Relaxed structures: I41/amd ZrSiO4(100) on I41/amd YPO4(100)

1 cell of ZrSiO4(100) on 1 of YPO4(100), with [001] along [001]; the film is strained by +3.9% and +0.5% in the plane and −0.6% along its normal. The learned potential PET-MAD placed the film on the substrate, for up to three pairs of terminations. DFT then relaxed up to 6 Å on each side of the interface, with the rest of the substrate held and the rest of the film rigid, and the same atoms of each slab alone.

The interface (96 O, 12 P, 12 Si, 12 Y and 12 Zr atoms), relaxed in r2SCAN+rVV10:
144
Lattice="6.0219 0 0 0 6.8611 0 0 0 53.76" pbc="T T F"
O 5.505 0 7.238
O 5.03 3.429 7.238
O 3.492 1.186 8.349
O 1.023 2.244 8.348
O 1.021 4.618 8.345
O 3.493 5.674 8.346
P 4.497 0 8.359
P 0.017 3.431 8.359
Y 1.41 0 8.48
Y 3.103 3.431 8.482
O 5.149 3.432 9.648
O 5.389 6.86 9.648
O 2.481 3.433 10.665
O 2.033 6.859 10.665
P 3.001 0 11.866
Y 6.004 0.001 11.862
O 3.956 1.206 11.867
O 0.559 2.226 11.867
P 1.514 3.431 11.867
Y 4.534 3.432 11.861
O 0.558 4.636 11.87
O 3.958 5.656 11.869
O 2.054 0 13.076
O 2.462 3.431 13.076
O 5.473 0 14.1
O 5.065 3.431 14.1
Y 1.505 0 15.303
P 4.516 0 15.303
O 3.56 1.204 15.303
O 0.956 2.227 15.303
P 0 3.431 15.303
Y 3.011 3.431 15.303
O 0.956 4.634 15.303
O 3.56 5.658 15.303
O 5.473 0 16.507
O 5.065 3.431 16.507
O 2.054 0 17.53
O 2.462 3.431 17.53
Y 0 0 18.734
P 3.011 0 18.734
O 3.967 1.204 18.734
O 0.549 2.227 18.734
P 1.505 3.431 18.734
Y 4.516 3.431 18.734
O 0.549 4.634 18.734
O 3.967 5.658 18.734
O 2.054 0 19.937
O 2.462 3.431 19.937
O 5.473 0 20.961
O 5.065 3.431 20.961
O 3.554 1.202 22.17
O 0.962 2.224 22.167
P 0.001 3.428 22.167
Y 3.012 3.428 22.173
O 0.962 4.632 22.17
O 3.554 5.655 22.167
Y 1.504 6.859 22.173
P 4.515 6.859 22.167
O 5.065 3.427 23.37
O 5.473 6.857 23.37
O 2.462 3.42 24.418
O 2.054 6.85 24.418
O 3.97 1.192 25.62
O 0.547 2.214 25.618
P 1.499 3.418 25.619
Y 4.509 3.418 25.61
O 0.547 4.622 25.621
O 3.97 5.644 25.618
Y 0.007 6.849 25.61
P 3.017 6.849 25.619
O 2.457 3.417 26.834
O 2.06 6.847 26.834
O 4.902 3.414 27.799
O 5.637 6.845 27.799
O 3.43 1.223 28.969
O 1.087 2.174 28.969
Si 0.011 3.414 28.973
Zr 3.012 3.413 28.977
O 1.086 4.654 28.969
O 3.43 5.604 28.968
Zr 1.504 6.844 28.977
Si 4.505 6.844 28.973
O 4.944 3.413 30.197
O 5.594 6.843 30.197
O 2.586 3.413 31.04
O 1.931 6.843 31.04
O 4.093 1.226 32.255
O 0.423 2.168 32.255
Si 1.48 3.412 32.251
Zr 4.508 3.412 32.256
O 0.424 4.657 32.255
O 4.093 5.598 32.254
Zr 0.008 6.843 32.256
Si 3.037 6.843 32.251
O 2.587 3.412 33.456
O 1.929 6.843 33.456
O 4.94 3.414 34.325
O 5.598 6.842 34.324
O 3.43 1.221 35.532
O 1.087 2.171 35.532
Si 0.025 3.412 35.531
Zr 3.015 3.412 35.531
O 1.088 4.652 35.531
O 3.426 5.604 35.53
Zr 1.501 6.843 35.531
Si 4.492 6.842 35.531
O 4.94 3.413 36.738
O 5.598 6.842 36.738
O 2.587 3.411 37.606
O 1.929 6.844 37.607
O 4.099 1.222 38.813
O 0.415 2.174 38.812
Si 1.481 3.412 38.813
Zr 4.512 3.412 38.813
O 0.419 4.652 38.814
O 4.098 5.602 38.814
Zr 0.004 6.843 38.813
Si 3.036 6.843 38.813
O 2.587 3.412 40.02
O 1.929 6.843 40.02
O 4.94 3.414 40.889
O 5.598 6.842 40.888
O 3.444 1.225 42.088
O 1.073 2.166 42.088
Si 0.016 3.411 42.096
Zr 2.998 3.413 42.094
O 1.073 4.657 42.089
O 3.443 5.596 42.089
Zr 1.519 6.843 42.094
Si 4.5 6.841 42.096
O 4.916 3.41 43.303
O 5.621 6.842 43.303
O 2.524 3.409 44.144
O 1.994 6.841 44.143
Zr 4.432 3.409 45.332
Zr 0.082 6.84 45.331
O 4.127 1.197 45.501
O 0.387 2.191 45.501
Si 1.51 3.408 45.481
O 0.388 4.626 45.499
O 4.129 5.623 45.501
Si 3.005 6.84 45.482
O 2.748 3.41 46.526
O 1.766 6.84 46.526

The strained slab of I41/amd ZrSiO4(100) alone (48 O, 12 Si and 12 Zr atoms), relaxed in r2SCAN+rVV10:
72
Lattice="6.0219 0 0 0 6.8611 0 0 0 32" pbc="T T F"
O 4.775 3.407 6.651
O 5.763 6.838 6.651
O 3.396 1.191 7.678
O 1.119 2.194 7.678
Si 6.016 3.408 7.696
O 1.12 4.622 7.677
O 3.396 5.624 7.677
Si 4.522 6.838 7.696
Zr 3.089 3.408 7.838
Zr 1.427 6.838 7.837
O 5.004 3.408 9.028
O 5.534 6.838 9.028
O 2.612 3.409 9.872
O 1.903 6.839 9.872
O 4.084 1.224 11.08
O 0.432 2.163 11.08
Si 1.488 3.409 11.076
Zr 4.526 3.409 11.079
O 0.432 4.655 11.08
O 4.083 5.593 11.08
Si 3.028 6.84 11.076
Zr 6.011 6.84 11.079
O 2.587 3.409 12.284
O 1.929 6.841 12.283
O 4.939 3.411 13.152
O 5.598 6.839 13.152
O 3.429 1.219 14.36
O 1.087 2.168 14.36
Si 0.024 3.41 14.359
Zr 3.015 3.409 14.359
O 1.088 4.65 14.359
O 3.426 5.601 14.358
Zr 1.501 6.84 14.359
Si 4.492 6.84 14.359
O 4.94 3.41 15.565
O 5.598 6.839 15.566
O 2.587 3.408 16.434
O 1.928 6.841 16.434
O 4.099 1.219 17.641
O 0.415 2.171 17.64
Si 1.481 3.409 17.641
Zr 4.512 3.41 17.641
O 0.418 4.649 17.642
O 4.098 5.599 17.642
Zr 0.004 6.84 17.641
Si 3.035 6.84 17.641
O 2.587 3.409 18.848
O 1.929 6.841 18.848
O 4.939 3.411 19.716
O 5.598 6.839 19.716
O 3.443 1.223 20.916
O 1.072 2.163 20.916
Si 0.016 3.408 20.924
Zr 2.997 3.41 20.922
O 1.072 4.654 20.917
O 3.442 5.593 20.916
Zr 1.519 6.84 20.922
Si 4.499 6.838 20.924
O 4.915 3.407 22.13
O 5.621 6.84 22.13
O 2.524 3.407 22.972
O 1.993 6.839 22.971
Zr 4.431 3.406 24.16
Zr 0.082 6.838 24.159
O 4.127 1.194 24.329
O 0.386 2.189 24.328
Si 1.51 3.406 24.309
O 0.388 4.623 24.327
O 4.128 5.62 24.329
Si 3.005 6.837 24.31
O 2.748 3.407 25.354
O 1.766 6.837 25.353
